Relaxed surfaces of Tl5NdS4 (C2/m)

Miller indices refer to the conventional cell with roughly a = 18.7 Å, b = 4.2 Å, c = 8.6 Å, beta = 109.5°. A slab's termination, or an adsorbate's site, needn't be the most stable one. Unless it was free, the lattice is the bulk crystal's, which may come from another functional.

A (001) slab (4 Nd, 16 S and 20 Tl atoms), relaxed in r2SCAN:
40
Lattice="8.3228 0 0 2.0807 9.2068 0 0 0 31.4278" pbc="T T F"
Tl 8.326 0.861 7.995
Tl 1.959 4.595 9.327
Tl 6.373 4.611 9.346
S 1.985 1.761 9.809
S 6.357 1.764 9.813
Tl 4.122 7.77 10.128
Tl 8.391 7.736 10.198
S 4.158 4.745 11.217
Nd 4.17 1.925 11.641
S 8.334 4.817 11.56
Nd 8.333 1.987 11.846
S 6.231 8.309 11.996
S 2.116 8.358 12.199
Tl 2.25 5.369 13.328
Tl 6.079 5.385 13.297
S 6.16 2.133 13.685
S 2.182 2.168 13.683
Tl 8.291 8.469 14.139
Tl 4.214 8.54 14.19
Tl 8.306 3.839 15.495
Tl 4.179 2.121 15.932
Tl 2.029 6.627 17.237
Tl 6.274 6.697 17.289
S 1.98 3.792 17.745
S 6.324 3.827 17.742
Tl 1.912 0.591 18.1
Tl 6.405 0.575 18.131
S 4.126 6.808 19.229
S 8.334 6.858 19.432
Nd 4.151 3.973 19.582
Nd 8.315 4.035 19.786
S 4.151 1.143 19.868
S 8.326 1.215 20.21
Tl 6.174 7.43 21.23
Tl 2.12 7.397 21.3
S 2.176 4.199 21.619
S 6.127 4.195 21.615
Tl 6.111 1.349 22.082
Tl 2.203 1.364 22.1
Tl 4.159 5.099 23.432

A (001) slab (2 Nd, 8 S and 10 Tl atoms), relaxed in r2SCAN with the first 7 atoms held:
20
Lattice="4.1614 0 0 2.0807 9.2068 0 0 0 29.8711" pbc="T T F"
S 2.081 7.857 12.061
Tl 2.081 4.952 13.315
S 2.081 1.676 13.679
Tl 4.161 8.087 14.157
Tl 4.161 2.98 15.714
Tl 2.081 7.079 17.271
S 2.081 4.284 17.749
Tl 2.082 9.183 8.218
Tl 2.078 4.146 9.258
S 2.082 1.277 9.741
Tl 4.164 7.126 10.255
S 4.156 4.286 11.305
Nd 4.162 1.491 11.841
Tl 2.086 1.021 18.128
S 4.157 7.338 19.222
Nd 4.162 4.498 19.752
S 4.165 1.658 19.947
Tl 2.071 7.712 21.353
S 2.08 4.717 21.576
Tl 2.088 1.933 22.085

A (100) slab (2 Nd, 8 S and 10 Tl atoms), relaxed in r2SCAN with the first 6 atoms held:
20
Lattice="4.1614 0 0 0 8.4938 0 0 0 30.7272" pbc="T T F"
Tl 0 6.819 13.742
S 2.081 0.324 13.825
Tl 0 2.368 14.346
Tl 2.081 4.93 16.382
S 0 6.974 16.902
Tl 2.081 0.479 16.985
Tl 0 8.121 7.687
S 2.081 1.631 8.267
Tl 0 3.584 8.559
S 0 7.543 10.549
Nd 2.081 0.937 10.99
Tl 2.081 5.279 11.301
S 0 2.846 11.509
S 2.081 4.451 19.218
Tl 0 2.019 19.426
Nd 0 6.361 19.738
S 2.081 8.248 20.178
Tl 2.081 3.713 22.168
S 0 5.667 22.46
Tl 2.081 7.67 23.04

A (20-1) slab (4 Nd, 16 S and 20 Tl atoms), relaxed in r2SCAN with the first 14 atoms held:
40
Lattice="8.3228 0 0 2.0807 10.1014 0 0 0 30.1672" pbc="T T F"
S 2.081 0.798 12.803
S 6.242 0.798 12.803
S 4.161 4.218 13.495
S 8.323 4.218 13.495
Tl 4.161 6.996 15.009
Tl 8.323 6.996 15.009
Tl 0 0 15.084
Tl 4.161 0 15.084
Tl 2.081 3.105 15.158
Tl 6.242 3.105 15.158
S 2.081 5.883 16.672
S 6.242 5.883 16.672
S 4.161 9.303 17.365
S 8.323 9.303 17.365
Tl 2.098 1.585 7.918
Tl 6.227 1.564 7.92
Tl 4.159 5.166 8.757
S 4.155 0.193 9.437
S 8.333 0.267 9.4
S 2.133 3.659 10.109
S 6.191 3.652 10.102
Tl 4.148 8.813 10.789
Tl 8.34 8.798 10.792
Nd 8.321 2.192 11.434
Nd 4.163 2.15 11.457
Tl 6.259 5.748 12.109
Tl 2.064 5.754 12.117
Tl 4.178 4.348 18.05
Tl 8.306 4.353 18.058
Nd 6.244 7.909 18.733
Nd 2.079 7.952 18.71
Tl 2.094 1.288 19.379
Tl 6.225 1.304 19.375
S 4.109 6.442 20.058
S 8.374 6.449 20.066
S 2.087 9.909 20.731
S 6.232 9.834 20.767
Tl 2.083 4.935 21.411
Tl 4.144 8.517 22.249
Tl 8.338 8.538 22.247

A (401) slab (4 Nd, 16 S and 20 Tl atoms), relaxed in r2SCAN with the first 27 atoms held:
40
Lattice="4.1614 0 0 2.0807 21.9791 0 0 0 32.6329" pbc="T T F"
S 2.081 7.091 12.372
S 2.081 21.067 12.524
Tl 2.081 16.001 12.736
Tl 2.081 1.46 12.985
Tl 4.161 8.897 13.233
S 4.161 3.832 13.445
S 4.161 17.807 13.597
Tl 4.161 13.228 14.424
Nd 2.081 5.366 14.651
Tl 2.081 19.484 14.878
S 2.081 14.905 15.704
S 4.161 6.9 15.856
Tl 4.161 1.835 16.068
Tl 2.081 9.273 16.316
Tl 4.161 16.711 16.565
S 4.161 11.645 16.777
S 2.081 3.641 16.929
Tl 4.161 21.041 17.755
Nd 2.081 13.179 17.982
Tl 4.161 5.317 18.209
S 4.161 0.738 19.036
S 4.161 14.713 19.188
Tl 4.161 9.648 19.4
Tl 2.081 17.086 19.648
Tl 2.081 2.544 19.897
S 4.161 19.458 20.109
S 2.081 11.454 20.261
Tl 2.081 19.804 7.652
S 4.161 21.255 9.062
Tl 4.161 15.985 9.793
S 2.081 17.996 10.023
Tl 4.161 0.991 10.077
Tl 4.161 5.477 11.073
Nd 4.161 19.577 11.358
Nd 2.081 21.104 21.404
Tl 4.161 13.103 21.594
S 2.081 0.647 22.39
Tl 4.161 17.743 22.65
S 2.081 19.377 23.632
Tl 4.161 21.191 24.835
